Relaxed structures from a DFT study of ZrCl4 adsorbed on bare TiN(100)

They can include metastable forms and reference structures, such as a clean host or a free molecule. Learned potentials proposed many of the starting structures, and made any amorphous part.

A slab (Cl4N52Ti52Zr), relaxed in r2SCAN+rVV10 with the first 52 atoms held:
109
Lattice="10.77 0 0 0 10.77 0 0 0 27" pbc="T T F"
N 0 0 5
Ti 2.071 0.414 5
N 4.142 0.828 5
Ti 6.213 1.243 5
N 8.285 1.657 5
Ti 10.356 2.071 5
N 1.657 2.485 5
Ti 3.728 2.9 5
N 5.799 3.314 5
Ti 7.87 3.728 5
N 9.941 4.142 5
Ti 1.243 4.557 5
N 3.314 4.971 5
Ti 5.385 5.385 5
N 7.456 5.799 5
Ti 9.527 6.213 5
N 0.828 6.628 5
Ti 2.9 7.042 5
N 4.971 7.456 5
Ti 7.042 7.87 5
N 9.113 8.285 5
Ti 0.414 8.699 5
N 2.485 9.113 5
Ti 4.557 9.527 5
N 6.628 9.941 5
Ti 8.699 10.356 5
Ti 0 0 7.112
N 2.071 0.414 7.112
Ti 4.142 0.828 7.112
N 6.213 1.243 7.112
Ti 8.285 1.657 7.112
N 10.356 2.071 7.112
Ti 1.657 2.485 7.112
N 3.728 2.9 7.112
Ti 5.799 3.314 7.112
N 7.87 3.728 7.112
Ti 9.941 4.142 7.112
N 1.243 4.557 7.112
Ti 3.314 4.971 7.112
N 5.385 5.385 7.112
Ti 7.456 5.799 7.112
N 9.527 6.213 7.112
Ti 0.828 6.628 7.112
N 2.9 7.042 7.112
Ti 4.971 7.456 7.112
N 7.042 7.87 7.112
Ti 9.113 8.285 7.112
N 0.414 8.699 7.112
Ti 2.485 9.113 7.112
N 4.557 9.527 7.112
Ti 6.628 9.941 7.112
N 8.699 10.356 7.112
Ti 2.077 0.421 9.212
N 4.145 0.825 9.235
Ti 6.215 1.22 9.22
N 8.285 1.656 9.236
Ti 10.363 2.065 9.212
N 1.657 2.485 9.23
Ti 3.721 2.906 9.212
N 5.799 3.315 9.236
Ti 7.869 3.751 9.22
N 9.939 4.146 9.235
Ti 1.237 4.55 9.212
N 3.318 4.974 9.235
Ti 5.4 5.415 9.224
Ti 9.497 6.228 9.223
N 0.828 6.627 9.236
Ti 2.923 7.044 9.22
Ti 0.392 8.697 9.22
N 2.486 9.114 9.236
Ti 4.587 9.512 9.224
Ti 8.684 10.326 9.223
N 10.767 10.767 9.235
N 7.451 5.808 9.26
N 4.98 7.461 9.261
N 9.104 8.28 9.26
N 6.633 9.933 9.26
Ti 7.042 7.87 9.432
Ti 0.004 0.018 11.222
Ti 4.124 0.832 11.222
Ti 8.298 1.675 11.218
Ti 1.657 2.485 11.225
Ti 5.786 3.296 11.219
Ti 9.96 4.138 11.222
Ti 3.31 4.953 11.222
Ti 0.846 6.615 11.219
Ti 2.468 9.126 11.219
N 6.203 1.278 11.329
N 7.881 3.692 11.329
N 5.367 5.361 11.334
N 9.552 6.195 11.334
N 2.864 7.032 11.33
N 0.45 8.709 11.33
N 4.532 9.545 11.334
N 8.717 10.38 11.334
N 2.07 0.421 11.37
N 10.363 2.072 11.37
N 3.721 2.898 11.37
N 1.244 4.55 11.37
Ti 7.468 5.707 11.353
Ti 4.879 7.445 11.354
Ti 9.205 8.296 11.352
Ti 6.617 10.034 11.352
N 7.041 7.87 11.497
Zr 7.041 7.869 13.563
Cl 7.52 5.454 13.917
Cl 4.623 7.39 13.918
Cl 9.456 8.348 13.916
Cl 6.562 10.284 13.917

A slab (Cl4N52Ti52Zr), relaxed in rev-vdW-DF2 with the first 52 atoms held:
109
Lattice="10.7851 0 0 0 10.7851 0 0 0 27.0378" pbc="T T F"
N 0 0 5.007
Ti 2.074 0.415 5.007
N 4.148 0.829 5.007
Ti 6.222 1.245 5.007
N 8.297 1.659 5.007
Ti 10.37 2.074 5.007
N 1.659 2.489 5.007
Ti 3.733 2.904 5.007
N 5.807 3.319 5.007
Ti 7.881 3.733 5.007
N 9.955 4.148 5.007
Ti 1.245 4.563 5.007
N 3.319 4.978 5.007
Ti 5.393 5.393 5.007
N 7.466 5.807 5.007
Ti 9.54 6.222 5.007
N 0.829 6.637 5.007
Ti 2.904 7.052 5.007
N 4.978 7.466 5.007
Ti 7.052 7.881 5.007
N 9.126 8.297 5.007
Ti 0.415 8.711 5.007
N 2.489 9.126 5.007
Ti 4.563 9.54 5.007
N 6.637 9.955 5.007
Ti 8.711 10.37 5.007
Ti 0 0 7.122
N 2.074 0.415 7.122
Ti 4.148 0.829 7.122
N 6.222 1.245 7.122
Ti 8.297 1.659 7.122
N 10.37 2.074 7.122
Ti 1.659 2.489 7.122
N 3.733 2.904 7.122
Ti 5.807 3.319 7.122
N 7.881 3.733 7.122
Ti 9.955 4.148 7.122
N 1.245 4.563 7.122
Ti 3.319 4.978 7.122
N 5.393 5.393 7.122
Ti 7.466 5.807 7.122
N 9.54 6.222 7.122
Ti 0.829 6.637 7.122
N 2.904 7.052 7.122
Ti 4.978 7.466 7.122
N 7.052 7.881 7.122
Ti 9.126 8.297 7.122
N 0.415 8.711 7.122
Ti 2.489 9.126 7.122
N 4.563 9.54 7.122
Ti 6.637 9.955 7.122
N 8.711 10.37 7.122
N 0 0 9.244
Ti 2.068 0.42 9.221
N 4.147 0.831 9.248
Ti 6.22 1.266 9.229
N 8.294 1.663 9.248
Ti 10.365 2.068 9.221
N 1.663 2.492 9.248
Ti 3.748 2.934 9.235
Ti 7.851 3.748 9.236
N 9.954 4.147 9.248
Ti 1.266 4.565 9.229
Ti 9.519 6.22 9.229
N 0.831 6.638 9.248
Ti 2.934 7.037 9.235
Ti 7.037 7.851 9.236
N 9.122 8.294 9.248
Ti 0.42 8.717 9.221
N 2.491 9.122 9.248
Ti 4.565 9.519 9.229
N 6.638 9.954 9.248
Ti 8.717 10.365 9.221
N 5.802 3.327 9.27
N 3.327 4.983 9.27
N 7.458 5.802 9.27
N 4.983 7.458 9.27
Ti 5.392 5.392 9.433
Ti 0 0 11.24
Ti 4.135 0.813 11.233
Ti 8.314 1.655 11.236
Ti 1.655 2.471 11.236
Ti 9.972 4.135 11.233
Ti 0.813 6.65 11.233
Ti 9.13 8.314 11.236
Ti 2.471 9.13 11.236
Ti 6.65 9.972 11.233
N 6.232 1.21 11.346
N 1.21 4.553 11.346
N 9.575 6.232 11.346
N 4.553 9.575 11.346
N 2.068 0.414 11.385
N 10.371 2.068 11.385
N 3.715 2.88 11.352
Ti 5.819 3.228 11.363
N 7.905 3.715 11.352
Ti 3.228 4.966 11.363
Ti 7.557 5.819 11.363
N 2.88 7.07 11.352
Ti 4.966 7.557 11.363
N 7.07 7.905 11.352
N 0.414 8.717 11.385
N 8.717 10.371 11.385
N 5.393 5.392 11.506
Zr 5.393 5.392 13.577
Cl 5.872 2.974 13.936
Cl 2.975 4.913 13.936
Cl 7.81 5.873 13.936
Cl 4.913 7.81 13.936

A slab (Cl4N52Ti52Zr), relaxed in vdW-DF2 with the first 52 atoms held:
109
Lattice="11.0371 0 0 0 11.0371 0 0 0 27.6696" pbc="T T F"
N 0 0 5.124
Ti 2.122 0.424 5.124
N 4.245 0.849 5.124
Ti 6.367 1.274 5.124
N 8.491 1.698 5.124
Ti 10.613 2.122 5.124
N 1.698 2.547 5.124
Ti 3.821 2.972 5.124
N 5.943 3.396 5.124
Ti 8.065 3.821 5.124
N 10.188 4.245 5.124
Ti 1.274 4.67 5.124
N 3.396 5.094 5.124
Ti 5.519 5.519 5.124
N 7.641 5.943 5.124
Ti 9.763 6.367 5.124
N 0.849 6.792 5.124
Ti 2.972 7.217 5.124
N 5.094 7.641 5.124
Ti 7.217 8.065 5.124
N 9.339 8.491 5.124
Ti 0.424 8.915 5.124
N 2.547 9.339 5.124
Ti 4.67 9.763 5.124
N 6.792 10.188 5.124
Ti 8.915 10.613 5.124
Ti 0 0 7.288
N 2.122 0.424 7.288
Ti 4.245 0.849 7.288
N 6.367 1.274 7.288
Ti 8.491 1.698 7.288
N 10.613 2.122 7.288
Ti 1.698 2.547 7.288
N 3.821 2.972 7.288
Ti 5.943 3.396 7.288
N 8.065 3.821 7.288
Ti 10.188 4.245 7.288
N 1.274 4.67 7.288
Ti 3.396 5.094 7.288
N 5.519 5.519 7.288
Ti 7.641 5.943 7.288
N 9.763 6.367 7.288
Ti 0.849 6.792 7.288
N 2.972 7.217 7.288
Ti 5.094 7.641 7.288
N 7.217 8.065 7.288
Ti 9.339 8.491 7.288
N 0.424 8.915 7.288
Ti 2.547 9.339 7.288
N 4.67 9.763 7.288
Ti 6.792 10.188 7.288
N 8.915 10.613 7.288
Ti 2.114 0.431 9.431
Ti 6.365 1.303 9.449
Ti 10.606 2.114 9.431
Ti 1.303 4.672 9.449
Ti 9.734 6.365 9.449
Ti 0.431 8.923 9.431
Ti 4.672 9.734 9.449
Ti 8.923 10.606 9.431
N 0 0 9.466
N 4.244 0.849 9.473
N 8.488 1.703 9.472
N 1.703 2.55 9.472
Ti 3.843 3.014 9.463
N 5.937 3.408 9.502
Ti 8.023 3.843 9.463
N 10.188 4.244 9.473
N 3.408 5.1 9.502
N 7.629 5.937 9.502
N 0.849 6.793 9.473
Ti 3.014 7.194 9.463
N 5.1 7.629 9.502
Ti 7.194 8.023 9.463
N 9.334 8.488 9.472
N 2.55 9.334 9.472
N 6.793 10.188 9.473
Ti 5.518 5.518 9.711
Ti 0 0 11.505
Ti 4.222 0.815 11.497
Ti 8.522 1.698 11.501
Ti 1.698 2.515 11.501
Ti 10.222 4.222 11.497
Ti 0.815 6.815 11.497
Ti 9.339 8.522 11.501
Ti 2.515 9.339 11.501
Ti 6.815 10.222 11.497
N 2.113 0.421 11.636
N 6.38 1.235 11.608
N 10.616 2.113 11.636
N 3.8 2.943 11.612
Ti 5.952 3.263 11.643
N 8.094 3.8 11.612
N 1.235 4.657 11.608
Ti 3.263 5.085 11.643
Ti 7.774 5.952 11.643
N 9.802 6.38 11.608
N 2.943 7.237 11.612
Ti 5.085 7.774 11.643
N 7.237 8.094 11.612
N 0.421 8.924 11.637
N 4.657 9.802 11.608
N 8.924 10.616 11.637
N 5.519 5.518 11.845
Zr 5.519 5.518 13.925
Cl 6.003 3.057 14.305
Cl 3.057 5.034 14.305
Cl 7.979 6.004 14.305
Cl 5.034 7.979 14.305
